Relaxed structures from a DFT study of these cases:
- an O vacancy with added 2 F near the interface of amorphous HfO2 on amorphous InGa3Zn2O8
- an O vacancy near the interface of amorphous HfO2 on amorphous InGa3Zn2O8

They can include metastable forms and reference structures, such as a clean host or a free molecule. Learned potentials proposed many of the starting structures, and made any amorphous part.

A periodic cell (F2Ga30Hf40In10O159Zn20), relaxed in r2SCAN:
261
Lattice="11 0 0 0 11 0 0 0 25.96" pbc="T T T"
O 6.259 8.4 0.002
Ga 0.852 4.843 0.179
O 0.616 1.328 0.38
Ga 1.788 9.36 0.545
O 4.496 5.738 0.732
O 4.267 10.988 0.662
O 0.479 8.083 0.837
O 10.253 5.832 0.939
O 3.42 8.454 0.903
Zn 4.758 1.885 0.985
In 9.727 2.436 1.088
O 7.677 9.967 1.309
Zn 7.268 0.851 1.706
O 1.808 5.513 1.665
O 7.156 5.852 1.697
Zn 7.058 7.966 1.766
In 9.771 9.807 1.805
O 1.034 10.37 1.938
Ga 1.387 1.29 2.131
O 6.208 2.615 2.133
Zn 5.69 4.566 2.07
Ga 4.48 9.771 2.088
O 3.142 2.023 2.179
Ga 0.482 6.773 2.263
O 8.997 7.777 2.322
O 0.575 3.033 2.373
In 3.443 6.766 2.442
O 9.327 0.854 2.461
O 8.882 3.72 2.549
Ga 8.871 5.608 2.515
Zn 2.602 3.84 2.681
O 5.209 8.075 2.84
O 5.744 0.056 2.986
O 1.687 7.849 3.153
O 4.213 4.902 3.361
O 3.326 10.148 3.483
Zn 7.544 2.843 3.617
O 10.563 5.796 3.551
Zn 4.02 1 3.706
Ga 1.48 9.657 3.726
Ga 0.131 4.064 3.875
O 10.281 9.633 3.961
O 1.152 0.752 4.066
O 8.146 6.049 4.271
In 10.061 0.774 4.496
O 1.867 4.267 4.545
In 9.024 7.956 4.472
Ga 6.71 10.653 4.478
Ga 5.41 7.884 4.691
O 7.065 8.887 4.694
O 7.988 0.987 4.909
O 3.441 6.907 4.868
O 10.208 2.943 5.009
O 6.567 3.541 5.078
Ga 3.428 5.056 5.135
O 3.652 1.939 5.282
Ga 7.174 5.177 5.513
O 1.585 9.33 5.59
O 5.86 6.429 5.687
O 5.853 0.243 6
In 1.871 1.212 6.03
Ga 2.725 8.034 6.116
Zn 5.028 2.894 6.158
O 4.542 8.704 6.322
O 9.682 7.914 6.442
O 10.79 0.307 6.558
Ga 7.444 1.151 6.745
Zn 0.001 9.29 6.721
Ga 10.407 3.377 6.778
O 4.032 4.524 6.802
Ga 4.715 10.382 7.126
O 10.531 5.142 7.195
O 7.924 5.171 7.222
O 1.017 2.642 7.309
Zn 5.626 7.248 7.366
O 3 10.993 7.413
O 9.043 2.308 7.548
O 6.284 2.339 7.572
Ga 9.112 6.572 7.557
O 1.949 7.46 7.687
O 8.273 10.764 7.729
Ga 9.893 0.605 8.205
Zn 0.897 5.859 8.228
O 7.351 7.614 8.251
O 5.74 10.317 8.643
In 7.669 3.644 8.67
Ga 4.144 4.681 8.717
O 0.338 9.807 8.699
O 4.428 6.694 8.79
Ga 7.43 9.415 8.796
Ga 2.146 10.338 8.924
Zn 1.713 2.679 9.02
O 3.718 2.896 9.117
O 10.117 6.86 9.147
Zn 5.417 1.646 9.177
Ga 2.755 7.412 9.431
O 5.947 4.689 9.473
O 2.316 5.471 9.573
O 3.408 9.18 9.613
O 1.91 0.808 9.952
O 9.891 1.051 10.023
O 7.122 2.158 10.121
In 6.121 6.705 10.105
Ga 10.64 8.676 10.094
O 8.877 9.465 10.06
O 8.998 4.117 10.366
O 6.455 8.78 10.505
O 1.29 7.818 10.61
Ga 4.879 9.914 10.617
O 4.788 0.736 10.704
Ga 9.618 5.859 10.656
O 1.17 3.164 10.794
Ga 8.295 1.051 10.992
Zn 0.466 0.498 11.14
In 3.278 2.031 11.194
F 7.805 6.147 11.216
Ga 1.864 4.851 11.429
F 9.658 7.621 11.483
Zn 7.338 3.611 11.578
O 3.564 4.061 11.665
Ga 7.965 9.039 11.671
O 10.995 5.333 11.751
O 5.007 6.715 11.861
O 0.152 9.679 11.872
In 10.329 3.181 12.072
O 7.636 10.808 12.196
O 4.643 9.469 12.374
O 8.402 2.176 12.504
Ga 4.755 5.075 12.529
Ga 1.171 8.087 12.511
O 0.027 1.328 12.85
O 2.128 6.348 12.833
O 2.867 0.98 12.938
O 6.269 4.166 12.991
Zn 5.73 8.078 13.153
O 7.658 8.139 13.192
O 1.329 3.748 13.377
Zn 10.449 10.44 13.487
Zn 3.531 10.26 13.62
O 10.793 7.518 13.692
O 9.731 4.248 13.847
Hf 0.297 5.557 13.932
O 2.231 8.671 14.024
Hf 7.439 0.871 14.103
Hf 1.619 1.967 14.123
O 4.317 5.259 14.373
Zn 9.008 7.611 14.486
O 5.762 2.062 14.716
Hf 3.228 6.955 14.706
O 8.953 10.706 14.695
O 4.991 7.952 14.942
Hf 5.755 4.051 15.062
O 0.566 10.794 15.074
O 8.507 2.161 15.348
O 6.175 10.644 15.272
O 1.722 5.691 15.403
O 3.084 2.482 15.513
O 3.35 10.608 15.529
O 7.34 5.093 15.631
O 10.115 5.961 15.686
O 0.455 2.184 15.782
Hf 9.155 4.128 15.836
Hf 9.972 0.86 16.107
Hf 4.629 1.02 16.12
O 8.011 7.988 16.076
Hf 1.622 9.467 16.148
Hf 6.194 8.884 16.423
O 2.775 7.707 16.598
O 0.054 8.133 16.737
O 5.42 3.948 17.048
O 10.986 4.111 17.081
Hf 0.714 6.219 17.104
Hf 1.857 3.002 17.171
O 5.521 7.188 17.544
O 10.104 10.393 17.497
O 5.973 1.208 17.62
O 8.451 4.261 17.747
Hf 9.166 8.494 17.726
Hf 6.857 5.609 17.827
O 9.548 1.836 17.887
O 3.519 1.871 17.895
O 4.96 9.713 17.932
O 7.504 9.676 17.922
O 2.16 10.121 17.89
O 2.212 4.83 18.036
Hf 3.721 8.076 18.443
O 1.071 1.799 18.587
O 8.263 6.847 18.652
Hf 5.289 2.835 18.818
Hf 10.077 3.646 18.914
O 10.772 5.768 18.922
O 1.684 7.512 18.986
Hf 6.417 10.93 19.219
Hf 10.075 0.414 19.257
Hf 2.685 0.505 19.323
O 6.1 4.751 19.452
O 10.151 8.444 19.542
O 3.867 6.452 19.68
O 6.931 2.091 19.802
Hf 1.798 5.621 19.934
O 4.64 0.936 19.997
O 3.266 9.419 20.093
O 8.365 10.809 20.123
O 0.782 10.787 20.181
O 0.744 3.906 20.342
O 8.877 4.535 20.287
O 4.183 3.444 20.436
Hf 9.474 6.512 20.448
O 9.868 2.081 20.461
Hf 0.983 8.774 20.507
O 6.138 9.744 20.929
O 2.371 1.596 21.143
Hf 4.75 5.321 21.195
Hf 7.614 3.264 21.279
O 0.416 6.797 21.272
O 8.052 7.687 21.311
Hf 0.567 2.283 21.529
O 2.67 5.602 21.757
Hf 8.1 9.632 21.806
Hf 4.373 9.047 21.868
O 10.263 9.472 21.933
Hf 4.214 2.009 22.003
O 6.646 4.905 22
O 5.293 7.182 22.022
O 2.282 8.446 22.153
O 6.228 2.143 22.502
O 9.146 5.742 22.498
O 4.234 10.963 22.525
O 8.708 2.802 22.923
O 4.241 3.969 22.906
Hf 7.235 6.687 22.952
O 0.486 3.469 23.127
Hf 1.625 6.771 23.08
O 0.423 0.932 23.229
O 7.166 8.724 23.474
O 8.659 10.765 23.487
Hf 10.653 10.153 23.739
Hf 9.668 4.358 23.847
O 3.168 1.714 24.023
O 0.324 8.207 23.973
O 4.258 8.92 24.015
Hf 7.098 2.209 24.401
O 3.086 6.354 24.412
O 0.299 5.789 24.509
O 5.777 5.963 24.465
Hf 3.917 10.859 24.557
O 6.061 0.319 24.693
Hf 1.267 2.167 24.668
Hf 4.131 4.478 24.79
O 8.429 6.651 24.754
O 1.907 10.303 24.95
O 8.024 3.953 25.024
Hf 7.481 9.956 25.139
O 5.42 3.007 25.406
Hf 10.173 7.355 25.389
Hf 4.617 7.452 25.354
O 10.662 3.49 25.518
O 2.32 3.815 25.479
O 9.587 9.423 25.5
Zn 7.195 5.49 25.798
O 8.201 1.299 25.882

A periodic cell (F2Ga30Hf40In10O159Zn20), relaxed in r2SCAN:
261
Lattice="11 0 0 0 11 0 0 0 25.96" pbc="T T T"
Ga 0.861 4.85 0.195
O 0.614 1.329 0.375
Ga 1.806 9.339 0.549
O 4.499 5.736 0.723
O 4.294 10.986 0.657
O 0.596 7.978 0.759
O 3.454 8.457 0.915
Zn 4.74 1.896 0.965
O 10.242 5.819 0.954
In 9.711 2.436 1.078
O 7.657 9.969 1.322
Zn 7.237 0.853 1.701
O 1.807 5.5 1.696
O 7.167 5.865 1.672
Zn 7.088 7.962 1.78
In 9.751 9.844 1.833
O 0.989 10.346 1.916
Ga 1.377 1.29 2.125
O 6.199 2.609 2.098
Zn 5.697 4.576 2.08
Ga 4.498 9.773 2.094
O 3.134 2.024 2.167
Ga 0.467 6.771 2.266
O 9.073 7.813 2.298
O 0.562 3.028 2.385
O 9.305 0.873 2.478
O 8.857 3.701 2.541
Ga 8.875 5.579 2.492
In 3.434 6.78 2.465
Zn 2.618 3.839 2.697
O 5.227 8.082 2.849
O 5.75 0.059 3.025
O 1.652 7.863 3.159
O 4.218 4.914 3.359
O 3.302 10.166 3.442
Zn 7.529 2.806 3.602
O 10.549 5.787 3.566
Zn 4.026 1.004 3.691
Ga 1.462 9.668 3.723
Ga 0.161 4.068 3.891
O 1.149 0.757 4.049
O 10.292 9.655 3.999
O 8.085 6.097 4.182
In 10.068 0.809 4.508
In 9.088 7.924 4.478
Ga 6.741 10.659 4.505
O 1.891 4.274 4.566
Ga 5.485 7.893 4.691
O 7.129 8.892 4.664
O 3.42 6.916 4.845
O 8.003 1.009 4.945
O 10.216 2.982 5.041
O 6.476 3.55 4.975
Ga 3.461 5.077 5.151
O 3.664 1.92 5.277
Ga 7.145 5.164 5.413
O 1.638 9.383 5.6
O 5.816 6.397 5.663
In 1.898 1.171 6.026
O 5.907 0.216 6.051
Ga 2.772 8.067 6.096
Zn 5.03 2.887 6.156
O 4.589 8.705 6.314
O 9.882 7.766 6.399
O 10.803 0.297 6.549
Zn 0.014 9.287 6.684
Ga 7.47 1.144 6.795
Ga 10.416 3.395 6.814
O 4.036 4.519 6.826
O 7.985 5.083 7.03
Ga 4.776 10.352 7.18
O 1.015 2.594 7.305
O 3.071 0.012 7.427
Zn 5.692 7.234 7.367
O 10.492 5.077 7.49
O 9.067 2.311 7.59
O 6.303 2.363 7.565
Ga 9.061 6.578 7.584
O 2.072 7.455 7.69
O 8.331 10.777 7.791
O 7.474 7.802 7.858
Ga 9.945 0.638 8.201
Zn 0.939 5.959 8.24
In 7.678 3.692 8.656
Ga 4.145 4.653 8.744
O 0.41 9.803 8.664
O 5.824 10.324 8.693
O 4.583 6.684 8.846
Ga 7.516 9.379 8.784
Ga 2.21 10.331 8.91
Zn 1.723 2.644 9.007
O 3.711 2.856 9.123
Zn 5.437 1.678 9.195
O 10.315 6.949 9.237
F 8.085 5.884 9.301
Ga 2.896 7.412 9.421
O 3.51 9.188 9.542
O 5.896 4.564 9.587
O 2.42 5.481 9.571
O 1.918 0.764 9.975
O 9.9 0.956 10.041
Ga 10.78 8.663 10.032
O 7.171 2.145 10.089
O 8.959 9.222 10.129
In 6.239 6.556 10.221
O 6.511 8.65 10.444
O 9.017 4.013 10.573
Ga 9.681 5.75 10.557
O 1.451 7.872 10.622
Ga 4.965 9.899 10.575
O 4.825 0.726 10.719
O 1.187 3.149 10.773
Ga 8.293 1.01 10.984
Zn 0.471 0.404 11.14
In 3.28 1.987 11.195
Ga 1.899 4.833 11.377
F 8.382 6.676 11.511
Zn 7.33 3.501 11.616
O 3.565 4.014 11.696
O 0.078 5.376 11.69
Ga 7.951 8.969 11.688
O 0.085 9.569 11.851
O 5.157 6.639 11.955
In 10.354 3.119 12.076
O 7.57 10.752 12.124
O 4.661 9.406 12.322
O 8.383 2.07 12.546
Ga 1.212 8.031 12.498
Ga 4.75 5.01 12.575
O 0.023 1.25 12.828
O 2.187 6.308 12.838
O 2.86 0.921 12.93
O 6.283 4.113 13.009
Zn 5.759 8.084 13.202
O 7.678 8.27 13.317
O 1.29 3.672 13.377
O 10.691 7.433 13.465
Zn 10.421 10.373 13.48
Zn 3.559 10.208 13.583
O 9.73 4.218 13.81
Hf 0.3 5.516 13.874
O 2.204 8.631 14.025
Hf 7.423 0.837 14.084
Hf 1.604 1.886 14.129
O 4.325 5.213 14.413
Zn 9.006 7.509 14.521
O 5.745 2.02 14.726
Hf 3.229 6.918 14.712
O 8.941 10.698 14.687
O 4.976 7.935 14.957
Hf 5.777 4.009 15.08
O 0.557 10.783 15.052
O 8.477 2.151 15.345
O 6.151 10.607 15.273
O 1.698 5.679 15.373
O 3.061 2.429 15.509
O 3.342 10.57 15.491
O 7.349 5.084 15.612
O 10.105 5.965 15.617
O 0.427 2.168 15.781
Hf 9.159 4.111 15.809
Hf 9.949 0.851 16.104
Hf 4.621 0.975 16.125
O 8.002 7.944 16.11
Hf 1.624 9.463 16.139
Hf 6.196 8.866 16.434
O 2.751 7.684 16.597
O 0.036 8.126 16.702
O 10.978 4.122 17.046
O 5.432 3.937 17.053
Hf 0.709 6.217 17.08
Hf 1.848 2.995 17.157
O 5.51 7.175 17.549
O 10.105 10.39 17.497
O 5.965 1.194 17.623
O 8.459 4.262 17.719
Hf 9.162 8.496 17.735
Hf 6.864 5.608 17.826
O 9.534 1.832 17.884
O 3.511 1.874 17.898
O 4.952 9.706 17.923
O 7.501 9.676 17.925
O 2.164 10.14 17.868
O 2.203 4.83 18.015
Hf 3.714 8.067 18.44
O 1.056 1.812 18.578
O 8.259 6.845 18.66
Hf 5.287 2.828 18.82
Hf 10.077 3.643 18.896
O 10.769 5.768 18.898
O 1.678 7.517 18.976
Hf 6.418 10.931 19.23
Hf 10.076 0.418 19.258
Hf 2.678 0.511 19.325
O 6.095 4.751 19.444
O 10.154 8.441 19.539
O 3.858 6.447 19.676
O 6.929 2.083 19.802
Hf 1.795 5.625 19.922
O 4.633 0.93 19.999
O 3.26 9.414 20.087
O 8.368 10.806 20.124
O 0.787 10.782 20.162
O 0.734 3.915 20.331
O 8.864 4.524 20.25
O 4.183 3.441 20.434
Hf 9.477 6.5 20.436
O 9.864 2.084 20.465
Hf 0.984 8.772 20.511
O 6.144 9.747 20.947
O 2.357 1.612 21.14
Hf 4.747 5.316 21.194
Hf 7.626 3.258 21.28
O 0.42 6.795 21.259
O 8.063 7.687 21.302
Hf 0.556 2.309 21.542
O 2.664 5.598 21.749
Hf 8.115 9.627 21.811
Hf 4.369 9.042 21.869
O 10.274 9.493 21.923
Hf 4.207 2.009 22.006
O 6.646 4.895 21.991
O 5.305 7.181 22.011
O 2.283 8.442 22.159
O 9.154 5.714 22.445
O 6.226 2.137 22.493
O 4.212 10.96 22.52
O 8.699 2.824 22.942
O 4.237 3.971 22.9
Hf 7.252 6.673 22.933
O 0.47 3.49 23.136
Hf 1.624 6.761 23.081
O 0.429 0.939 23.232
O 7.232 8.693 23.496
O 8.674 10.763 23.495
Hf 10.662 10.155 23.743
Hf 9.64 4.401 23.888
O 0.288 8.194 23.942
O 3.161 1.713 24.025
O 4.287 8.919 24.015
Hf 7.101 2.189 24.394
O 3.102 6.365 24.399
O 0.312 5.791 24.523
O 5.791 5.958 24.452
Hf 3.915 10.855 24.556
O 6.062 0.301 24.669
Hf 1.26 2.187 24.668
O 8.494 6.506 24.708
Hf 4.135 4.482 24.788
O 1.916 10.278 24.949
O 8.031 3.897 25.085
Hf 7.491 9.961 25.152
O 5.415 2.997 25.38
Hf 4.639 7.45 25.361
Hf 10.178 7.361 25.4
O 10.669 3.497 25.528
O 2.326 3.824 25.481
O 9.602 9.412 25.526
Zn 7.182 5.46 25.788
O 8.198 1.251 25.874
O 6.303 8.371 25.952

A periodic cell (F2Ga30Hf40In10O159Zn20), relaxed in HSE06:
261
Lattice="11 0 0 0 11 0 0 0 25.96" pbc="T T T"
O 6.242 8.409 0.003
Ga 0.843 4.849 0.157
O 0.616 1.336 0.393
Ga 1.775 9.363 0.555
O 4.483 5.749 0.727
O 4.275 10.989 0.663
O 0.46 8.094 0.841
O 10.245 5.843 0.925
O 3.408 8.461 0.9
Zn 4.748 1.889 0.995
In 9.736 2.438 1.099
O 7.687 9.971 1.286
O 1.794 5.513 1.644
Zn 7.273 0.85 1.691
O 7.154 5.846 1.694
Zn 7.049 7.964 1.76
In 9.757 9.805 1.812
O 1.017 10.37 1.947
Ga 1.378 1.284 2.144
O 6.203 2.613 2.136
Zn 5.68 4.572 2.073
Ga 4.472 9.774 2.089
O 3.128 2.022 2.187
Ga 0.476 6.767 2.251
O 8.979 7.781 2.335
O 0.566 3.02 2.388
In 3.431 6.766 2.428
O 9.325 0.854 2.465
O 8.883 3.725 2.546
Ga 8.865 5.613 2.521
Zn 2.579 3.843 2.676
O 5.188 8.076 2.84
O 5.739 0.05 2.989
O 1.687 7.841 3.133
O 4.189 4.915 3.35
O 10.561 5.786 3.531
O 3.31 10.152 3.471
Zn 7.539 2.852 3.614
Zn 4.004 0.998 3.708
Ga 1.475 9.646 3.721
Ga 0.117 4.058 3.877
O 10.254 9.632 3.957
O 1.139 0.742 4.082
O 8.156 6.051 4.28
In 10.052 0.764 4.497
O 1.854 4.273 4.54
In 8.996 7.967 4.475
Ga 6.698 10.655 4.482
Ga 5.393 7.882 4.688
O 7.045 8.889 4.683
O 7.983 0.973 4.923
O 3.435 6.909 4.87
O 10.21 2.932 5.013
O 6.558 3.559 5.068
Ga 3.409 5.064 5.124
O 3.646 1.92 5.299
Ga 7.171 5.186 5.516
O 1.56 9.3 5.576
O 5.862 6.439 5.685
O 5.845 0.237 6.006
In 1.862 1.211 6.032
Ga 2.719 8.034 6.113
Zn 5.025 2.902 6.152
O 4.528 8.706 6.31
O 9.665 7.905 6.435
O 10.768 0.297 6.564
Zn 10.988 9.284 6.724
Ga 7.428 1.14 6.75
Ga 10.403 3.365 6.779
O 4.018 4.531 6.787
Ga 4.702 10.377 7.125
O 10.535 5.127 7.191
O 7.931 5.163 7.218
O 1.001 2.615 7.315
Zn 5.618 7.255 7.365
O 2.981 10.973 7.401
Ga 9.12 6.556 7.549
O 6.286 2.34 7.571
O 9.035 2.31 7.555
O 1.956 7.452 7.682
O 8.252 10.764 7.742
Ga 9.867 0.611 8.196
Zn 0.891 5.87 8.221
O 7.338 7.605 8.256
O 5.725 10.282 8.634
In 7.664 3.648 8.674
Ga 4.141 4.694 8.7
O 0.341 9.782 8.705
O 4.423 6.7 8.796
Ga 7.421 9.4 8.795
Ga 2.136 10.335 8.92
Zn 1.722 2.671 9.021
O 3.714 2.916 9.122
O 10.116 6.84 9.141
Zn 5.407 1.695 9.192
O 5.944 4.707 9.435
Ga 2.749 7.412 9.426
O 2.316 5.468 9.569
O 3.389 9.179 9.616
O 1.905 0.803 9.949
O 9.871 1.029 10.012
O 7.113 2.187 10.137
In 6.115 6.702 10.103
Ga 10.639 8.661 10.096
O 8.871 9.438 10.056
O 9.001 4.112 10.365
O 6.444 8.775 10.502
O 1.289 7.801 10.613
Ga 4.868 9.914 10.598
O 4.763 0.734 10.677
Ga 9.627 5.845 10.655
O 1.174 3.157 10.801
Ga 8.29 1.079 10.993
Zn 0.447 0.484 11.122
In 3.265 2.022 11.196
F 7.804 6.134 11.197
Ga 1.868 4.846 11.414
F 9.671 7.595 11.473
Zn 7.376 3.631 11.609
O 3.554 4.042 11.683
Ga 7.946 9.064 11.657
O 0 5.312 11.755
O 5.023 6.683 11.862
O 0.153 9.663 11.867
In 10.358 3.176 12.101
O 7.631 10.83 12.187
O 4.642 9.465 12.354
O 8.432 2.181 12.507
Ga 4.751 5.053 12.54
Ga 1.162 8.065 12.51
O 0.052 1.316 12.843
O 2.127 6.331 12.835
O 2.884 0.982 12.94
O 6.26 4.144 13.007
Zn 5.727 8.072 13.134
O 7.659 8.155 13.168
O 1.318 3.726 13.401
Zn 10.476 10.443 13.487
Zn 3.526 10.244 13.604
O 10.79 7.498 13.69
O 9.733 4.246 13.856
Hf 0.308 5.543 13.936
O 2.228 8.654 14.019
Hf 7.448 0.864 14.113
Hf 1.631 1.946 14.134
O 4.322 5.249 14.381
Zn 9 7.621 14.462
O 5.775 2.053 14.739
Hf 3.233 6.947 14.704
O 8.966 10.707 14.686
O 5.001 7.938 14.932
Hf 5.755 4.04 15.077
O 0.575 10.783 15.085
O 6.187 10.636 15.276
O 8.524 2.147 15.353
O 1.73 5.696 15.406
O 3.093 2.465 15.523
O 3.352 10.598 15.519
O 7.343 5.068 15.649
O 10.133 5.936 15.696
O 0.47 2.165 15.793
Hf 9.164 4.117 15.844
Hf 9.983 0.846 16.111
Hf 4.637 0.997 16.125
O 8.027 7.984 16.07
Hf 1.637 9.451 16.152
Hf 6.201 8.862 16.423
O 2.797 7.707 16.594
O 0.067 8.115 16.747
O 5.431 3.944 17.067
O 10.992 4.089 17.09
Hf 0.712 6.193 17.106
Hf 1.864 2.981 17.178
O 5.54 7.17 17.546
O 10.098 10.376 17.498
O 5.976 1.193 17.627
Hf 9.171 8.477 17.726
O 8.466 4.248 17.756
Hf 6.863 5.579 17.842
O 9.565 1.82 17.89
O 3.527 1.857 17.896
O 7.504 9.649 17.922
O 4.968 9.691 17.922
O 2.175 10.104 17.889
O 2.208 4.817 18.034
Hf 3.732 8.056 18.445
O 1.088 1.774 18.587
O 8.273 6.829 18.655
Hf 5.293 2.81 18.828
Hf 10.088 3.629 18.925
O 10.783 5.748 18.933
O 1.698 7.494 18.989
Hf 6.421 10.909 19.215
Hf 10.085 0.398 19.256
Hf 2.692 0.488 19.322
O 6.129 4.71 19.475
O 10.156 8.422 19.544
O 3.873 6.419 19.669
O 6.929 2.071 19.814
Hf 1.8 5.606 19.932
O 4.643 0.922 19.993
O 3.284 9.398 20.089
O 8.371 10.791 20.112
O 0.794 10.764 20.172
O 0.757 3.885 20.343
O 8.895 4.516 20.305
O 4.195 3.431 20.446
O 9.901 2.056 20.454
Hf 9.475 6.501 20.45
Hf 0.986 8.756 20.503
O 6.144 9.738 20.924
O 2.381 1.575 21.143
Hf 4.74 5.314 21.205
Hf 7.579 3.282 21.273
O 0.419 6.787 21.273
O 8.06 7.681 21.319
Hf 0.582 2.264 21.53
O 2.67 5.604 21.756
Hf 8.104 9.625 21.799
Hf 4.381 9.047 21.871
O 10.267 9.467 21.93
Hf 4.215 2.001 22.01
O 6.631 4.917 22.012
O 5.286 7.181 22.014
O 2.284 8.441 22.143
O 6.221 2.156 22.512
O 9.133 5.742 22.515
O 4.247 10.961 22.535
O 8.692 2.802 22.902
O 4.228 3.963 22.909
Hf 7.226 6.695 22.956
O 0.488 3.449 23.127
Hf 1.625 6.776 23.076
O 0.426 0.926 23.236
O 7.136 8.737 23.452
O 8.664 10.744 23.484
Hf 10.654 10.146 23.735
Hf 9.676 4.333 23.822
O 3.165 1.704 24.027
O 0.336 8.21 23.976
O 4.245 8.92 24.015
Hf 7.09 2.228 24.408
O 3.08 6.354 24.413
O 0.288 5.789 24.495
O 5.766 5.972 24.468
Hf 3.921 10.856 24.565
O 6.075 0.326 24.704
Hf 1.268 2.161 24.677
Hf 4.124 4.487 24.786
O 8.404 6.723 24.76
O 8.02 3.983 24.986
O 1.913 10.311 24.968
Hf 7.482 9.942 25.123
O 5.411 3.021 25.413
Hf 10.171 7.357 25.383
Hf 4.605 7.457 25.357
O 10.657 3.489 25.518
O 2.313 3.816 25.469
O 9.592 9.426 25.494
Zn 7.21 5.513 25.788
O 8.207 1.349 25.889
